Relaxed structures: I4/mmm ZrAl3(001) on Fm-3m Pd(100)

1 cell of ZrAl3(001) on 2 of Pd(100), with [100] along [001]; the film is strained by −2.4% and −2.4% in the plane and +1.5% along its normal. The learned potential PET-MAD placed the film on the substrate, for up to three pairs of terminations. DFT then relaxed up to 6 Å on each side of the interface, with the rest of the substrate held and the rest of the film rigid, and the same atoms of each slab alone.

The interface (12 Al, 12 Pd and 4 Zr atoms), relaxed in r2SCAN+rVV10:
28
Lattice="2.7557 2.7557 0 -2.7557 2.7557 0 0 0 40.32" pbc="T T F"
Pd -1.376 1.379 6.974
Pd -1.376 4.134 6.974
Pd -2.755 2.756 8.894
Pd 0.001 2.756 8.894
Pd -1.377 1.379 10.825
Pd 1.379 1.379 10.825
Pd 0.002 0.002 12.745
Pd 0.002 2.757 12.773
Pd -1.375 1.38 14.722
Pd 1.381 1.38 14.722
Pd -2.752 2.758 16.717
Pd 0.003 2.758 16.79
Al -1.374 1.381 18.361
Al -1.374 4.136 18.361
Al -2.752 2.759 20.462
Zr 0.004 2.759 20.569
Al -1.374 1.381 22.653
Al -1.374 4.136 22.653
Zr 0.005 2.759 24.726
Al 0.004 0.003 24.806
Al -1.373 1.381 26.992
Al 1.383 1.383 26.995
Al 0.004 2.759 29.119
Zr -2.751 2.758 29.271
Al -1.373 1.385 31.316
Al 1.381 1.383 31.315
Zr 0.001 0.004 33.298
Al -0.001 2.762 33.426

The strained slab of I4/mmm ZrAl3(001) alone (12 Al and 4 Zr atoms), relaxed in r2SCAN+rVV10:
16
Lattice="2.7557 2.7557 0 -2.7557 2.7557 0 0 0 28.8" pbc="T T F"
Al -1.367 1.382 6.896
Al -1.367 4.138 6.896
Al -2.745 2.76 9.017
Zr 0.011 2.76 9.067
Al -1.367 1.382 11.174
Al -1.367 4.138 11.174
Zr 0.012 2.76 13.238
Al -2.745 2.76 13.318
Al -1.365 1.382 15.504
Al -1.365 4.14 15.507
Al 0.011 2.759 17.631
Zr -2.744 2.759 17.783
Al -1.365 1.386 19.828
Al -1.367 4.139 19.827
Zr -2.747 2.761 21.81
Al 0.006 2.763 21.938

The interface (12 Al, 12 Pd and 4 Zr atoms), relaxed in r2SCAN+rVV10:
28
Lattice="2.7557 2.7557 0 -2.7557 2.7557 0 0 0 40.32" pbc="T T F"
Pd -1.376 1.379 6.801
Pd -1.376 4.134 6.801
Pd -2.755 2.756 8.721
Pd 0.001 2.756 8.721
Pd -1.377 1.379 10.652
Pd 1.379 1.379 10.652
Pd 0.002 0.001 12.589
Pd 0.001 2.757 12.589
Pd 1.379 1.379 14.528
Pd -1.376 1.379 14.552
Pd 0.002 0.001 16.557
Pd 0.002 2.757 16.557
Al -1.376 1.38 18.3
Zr 1.38 1.38 18.608
Al 0.002 0.002 20.637
Al 0.002 2.758 20.637
Zr 1.38 1.38 22.676
Al -1.375 1.38 22.796
Al -2.753 2.757 24.962
Al 0.003 2.759 24.965
Zr -1.378 1.379 27.231
Al 1.377 1.38 27.156
Al -0.001 2.756 29.298
Al 2.75 2.755 29.297
Zr 1.375 4.135 31.375
Al 1.373 1.379 31.453
Al -0.002 2.757 33.603
Al 2.751 2.759 33.606

The strained slab of I4/mmm ZrAl3(001) alone (12 Al and 4 Zr atoms), relaxed in r2SCAN+rVV10:
16
Lattice="2.7557 2.7557 0 -2.7557 2.7557 0 0 0 28.8" pbc="T T F"
Al -1.375 1.383 6.777
Zr 1.381 1.383 6.935
Al 0.003 0.005 8.938
Al 0.003 2.761 8.938
Zr 1.381 1.383 11.004
Al -1.375 1.383 11.098
Al 0.004 0.004 13.292
Al 0.004 2.762 13.296
Al 1.378 1.383 15.486
Zr -1.377 1.383 15.562
Al 0 2.759 17.629
Al 2.751 2.758 17.628
Zr -1.38 1.383 19.706
Al 1.374 1.382 19.783
Al -0.004 0.006 21.937
Al -0.001 2.76 21.934
